Relaxed structures from a DFT study of a regular Al-O bond near the interface of amorphous Al2O3 on amorphous In3GaZn2O8

They can include metastable forms and reference structures, such as a clean host or a free molecule. Learned potentials proposed many of the starting structures, and made any amorphous part.

A reaction's end (Al52FGa10HIn30O158Zn20), relaxed in HSE06:
272
Lattice="11 0 0 0 11 0 0 0 26.1985" pbc="T T T"
O 0.355 10.046 0.216
O 7.536 9.437 0.261
In 8.274 3.498 0.381
O 5.548 7.144 0.627
In 2.571 3.732 0.65
Zn 6.932 0.207 0.805
Zn 3.602 0.327 0.767
O 9.248 5.15 1.037
Ga 5.74 5.253 1.054
In 3.481 7.434 1.099
In 9.385 9.074 1.098
O 5.973 3.171 1.155
O 1.33 7.687 1.155
O 3.864 5.196 1.417
In 0.109 5.988 1.442
Zn 0.06 2.415 1.639
O 9.188 2.245 1.724
O 3.262 9.662 1.738
O 3.287 2.03 1.906
Zn 1.324 9.682 1.976
O 1.041 3.979 2.307
O 5.859 0.106 2.43
O 9.465 7.469 2.417
O 0.861 0.772 2.602
O 8.856 10.491 2.582
Zn 8.467 5.715 2.727
In 5.331 2.104 2.79
O 6.53 5.63 2.758
O 3.954 7.236 3.155
Zn 4.094 5.147 3.416
Ga 10.321 0.065 3.529
Ga 2.346 1.541 3.467
Zn 8.868 2.698 3.547
In 4.276 9.473 3.543
O 0.571 6.501 3.634
O 0.225 9.41 3.659
O 7.141 1.956 3.957
O 9.431 4.481 4.047
Ga 10.184 7.706 4.143
In 7.255 10.694 4.146
O 4.69 3.485 4.205
O 6.114 8.945 4.243
O 3.614 0.421 4.257
Zn 2.332 7.1 4.282
In 0.623 4.463 4.369
In 6.386 6.889 4.544
O 9.992 1.45 4.638
O 2.652 5.267 4.848
O 1.744 2.581 4.864
O 8.491 7.124 4.973
O 2.946 8.752 5.132
Zn 1.142 9.393 5.43
In 6.303 2.886 5.629
O 8.791 10.147 5.582
O 6.812 4.979 5.683
Zn 4.355 0.533 6.038
O 6.409 0.537 6.048
O 10.774 8.043 5.951
In 8.917 4.999 6.059
In 3.119 3.833 6.173
O 5.163 6.931 6.254
Zn 1.103 1.552 6.439
O 0.051 4.888 6.365
In 9.023 1.023 6.484
O 4.527 2.391 6.66
O 8.079 2.962 6.81
In 8.806 8.398 6.813
O 1.181 10.654 6.838
In 3.913 8.314 7.009
Zn 5.815 5.451 7.309
Zn 0.268 6.565 7.343
O 10.546 1.91 7.451
O 9.149 6.424 7.634
O 4.339 10.307 7.586
O 2.07 2.795 7.682
O 1.872 7.919 7.685
O 7.134 8.798 7.981
O 4.113 4.698 8.095
In 6.405 10.803 8.068
Ga 0.884 9.502 8.205
O 8.31 0.584 8.477
In 3.905 2.54 8.73
O 10.135 9.21 8.81
In 7.744 2.763 8.904
O 5.88 1.757 9.031
In 0.289 2.955 8.979
O 6.741 4.814 8.97
O 4.381 8.003 9.147
Zn 8.563 5.589 9.268
O 0.405 6.719 9.601
Zn 2.363 7.539 9.569
O 9.433 3.857 9.717
In 6.514 8.099 9.826
O 1.766 9.611 9.842
In 3.9 10.061 9.814
O 3.216 0.989 9.887
In 4.75 5.224 10.023
In 9.254 0.052 10.248
O 1.741 3.733 10.239
Ga 10.143 7.981 10.297
O 6.004 10.101 10.27
O 10.829 1.343 10.363
O 8.422 7.199 10.426
Zn 1.5 0.464 10.628
O 4.418 3.33 10.833
O 7.947 1.744 10.938
Zn 5.886 1.823 10.999
O 3.052 6.368 10.978
In 1.119 5.474 11.2
O 5.893 6.509 11.171
Ga 2.761 2.981 11.648
O 9.842 9.444 11.555
In 9.298 3.007 11.877
F 10.743 7.046 11.984
O 3.66 9.457 11.976
Zn 7.792 6.516 12.217
O 2.026 1.417 12.274
O 10.883 4.252 12.341
In 4.411 7.458 12.325
Zn 5.567 10.27 12.42
O 5.289 1.114 12.637
O 7.957 4.586 12.643
O 6.218 8.521 12.783
O 2.403 4.297 12.927
O 9.982 1.465 13.279
Ga 9.989 8.753 13.328
Ga 0.79 1.353 13.606
H 9.385 4.919 13.743
O 8.633 7.5 13.72
In 2.488 9.404 13.711
Al 0.667 4.325 13.921
O 5.378 3.683 14.023
O 0.673 8.303 14
Al 7.078 4.139 14.103
O 3.431 7.536 14.078
Ga 5.835 1.774 14.235
Zn 3.655 4.471 14.398
O 7.587 2.465 14.456
O 9.871 4.899 14.59
In 7.135 8.729 14.629
O 1.369 10.925 14.567
O 0.988 2.803 14.691
O 6.412 10.701 14.699
O 9.417 9.916 14.771
O 1.39 5.52 14.946
In 9.055 1.105 15.174
O 7.219 5.539 15.228
Al 0.823 7.136 15.321
Al 8.969 5.991 15.71
O 3.15 9.456 15.749
O 4.045 5.811 15.905
Al 3.714 7.693 15.936
O 5.672 7.702 15.926
O 5.204 1.585 16.005
O 10.187 7.291 16.008
O 2.983 3.549 16.255
Al 9.749 9.02 16.322
Al 1.851 10.542 16.303
Al 6.164 0.128 16.391
Al 5.771 5.869 16.369
Al 1.184 2.645 16.456
O 10.331 2.092 16.584
Al 2.291 5.253 16.602
O 2.018 7.147 16.596
O 8.041 8.612 16.63
O 7.856 0.445 16.831
O 2.007 1.171 16.923
O 0.294 9.755 16.95
Al 4.499 2.918 16.977
O 0.6 4.221 17.166
O 5.743 4.195 17.173
O 8.875 5.054 17.222
O 5.51 9.872 17.41
Al 9.797 3.539 17.468
Al 6.525 8.286 17.504
O 8.04 2.878 17.907
O 6.694 6.411 17.903
O 4.021 7.782 17.93
Al 7.301 4.474 18.031
O 2.596 10.28 18.227
Al 7.931 1.236 18.405
O 2.543 5.291 18.392
Al 4.108 9.449 18.38
O 4.188 2.084 18.483
Al 2.533 1.163 18.749
Al 0.834 9.63 18.695
Al 2.705 6.977 18.828
O 1.416 2.559 18.938
Al 1.124 4.371 19.062
O 6.459 0.612 19.177
O 1.345 8.024 19.199
O 10.151 3.479 19.252
O 6.805 8.535 19.261
O 10.155 9.092 19.282
O 9.341 0.882 19.409
O 0.025 5.742 19.442
O 0.778 0.196 19.625
Al 10.884 1.861 19.636
Al 7.226 6.798 19.67
O 7.52 4.796 19.805
Al 10.68 7.436 19.91
Al 5.075 1.577 19.973
Al 9.439 5.043 20.018
O 8.935 6.817 20.037
O 4.53 9.413 20.161
Al 6.376 10.003 20.309
Al 9.495 10.344 20.287
O 3.37 0.9 20.412
O 3.422 6.797 20.483
O 1.824 4.335 20.91
O 5.931 6.411 20.856
O 5.92 2.879 20.959
O 7.973 10.212 21.075
Al 6.114 4.673 21.321
Al 4.805 7.786 21.25
O 5.581 0.412 21.41
O 0.419 1.896 21.363
Al 0.938 0.182 21.519
Al 3.796 10.516 21.498
Al 2.935 5.534 21.603
O 0.147 7.424 21.631
O 2.089 9.843 21.593
O 9.827 4.638 21.682
O 10.401 10.385 21.776
O 6.145 8.815 21.961
Al 1.375 3.119 22.1
O 4.347 4.598 22.201
Al 6.486 1.736 22.296
Al 1.694 8.152 22.39
Al 0.116 5.762 22.554
O 3.621 8.239 22.573
O 8.151 2.28 22.712
Al 7.542 9.569 22.657
O 7.17 4.852 22.831
O 1.892 6.311 22.8
O 2.76 2.414 23.012
Al 8.8 4.07 23.003
O 3.976 10.919 23.307
O 0.651 4.058 23.358
O 1.008 0.4 23.473
Al 4.126 3.423 23.517
O 8.947 8.88 23.485
Al 10.424 9.963 23.464
O 7.041 0.067 23.602
O 5.572 2.406 23.691
O 9.831 5.895 23.801
Al 2.643 0.864 23.893
O 0.723 8.779 23.874
O 4.98 6.404 24.127
Al 6.53 5.738 24.25
Al 4.114 7.873 24.207
Al 8.473 1.412 24.254
Al 9.222 7.369 24.439
Al 5.404 10.779 24.35
O 9.809 0.29 24.582
O 9.33 3.365 24.616
O 5.359 9.073 24.808
O 7.528 7.089 24.854
Al 0.059 3.828 24.975
O 3.993 3.381 25.301
Al 0.519 0.586 25.365
O 2.797 8.027 25.355
O 2.338 0.626 25.567
Al 5.668 2.575 25.598
O 6.585 4.585 25.593
Al 0.995 8.389 25.637
O 7.442 1.769 25.663
O 5.176 0.744 25.826
O 10.227 7.779 25.818
Al 6.512 8.183 25.823
O 0.427 2.305 25.874
O 1.01 4.913 25.995
